Relaxed structures: Pm-3m Ti3AlC(100) on Fm-3m VN(100)

1 cell of Ti3AlC(100) on 2 of VN(100), with [001] along [001]; the film is strained by −1.5% and −1.5% in the plane and +1.2% along its normal. The learned potential PET-MAD placed the film on the substrate, for up to three pairs of terminations. DFT then relaxed up to 6 Å on each side of the interface, with the rest of the substrate held and the rest of the film rigid, and the same atoms of each slab alone.

The interface (3 Al, 3 C, 12 N, 9 Ti and 12 V atoms), relaxed in r2SCAN+rVV10:
39
Lattice="2.8987 2.8987 0 -2.8987 2.8987 0 0 0 35.84" pbc="T T F"
N -2.894 2.902 6.519
N 0.005 2.902 6.519
V -1.449 1.45 6.768
V 1.45 1.45 6.768
V 0.002 2.895 8.569
V 0.002 5.794 8.569
N -1.445 1.447 8.68
N -1.445 4.346 8.68
N 0 0 10.715
V -1.449 1.449 10.715
V 1.449 1.449 10.715
N 0 2.899 10.715
N 1.457 1.541 12.726
V -2.733 2.897 12.669
N 1.459 4.258 12.73
V -0.145 2.902 12.786
N 2.885 2.894 14.712
V -1.405 4.256 14.744
V -1.401 1.531 14.751
N 0.086 2.894 14.82
V -2.804 2.886 16.66
N -1.378 1.442 16.819
N -1.389 4.347 16.817
V 0.057 2.905 16.95
Ti -1.372 1.442 18.826
Ti -1.373 4.35 18.826
C 0.072 2.897 18.971
Al -2.819 2.897 21.038
Ti 0.078 2.897 21.022
C 0.081 2.896 23.132
Ti -1.368 1.447 23.157
Ti -1.368 4.346 23.156
Al -2.817 2.897 25.238
Ti 0.084 2.896 25.25
Ti -1.369 1.445 27.336
C 0.08 2.894 27.34
Ti -1.365 4.347 27.337
Al -2.815 2.899 29.314
Ti 0.082 2.899 29.378

The strained slab of Pm-3m Ti3AlC(100) alone (3 Al, 3 C and 9 Ti atoms), relaxed in r2SCAN+rVV10:
15
Lattice="2.8987 2.8987 0 -2.8987 2.8987 0 0 0 24" pbc="T T F"
C 0.129 2.887 6.685
Ti -1.32 1.438 6.983
Ti -1.32 4.336 6.983
Al -2.77 2.886 8.936
Ti 0.129 2.887 8.947
Ti -1.32 1.437 11.045
C 0.128 2.886 11.043
Ti -1.32 4.336 11.045
Al -2.771 2.887 13.138
Ti 0.131 2.886 13.15
Ti -1.322 1.435 15.236
C 0.126 2.885 15.241
Ti -1.319 4.338 15.238
Al -2.769 2.889 17.214
Ti 0.128 2.89 17.278
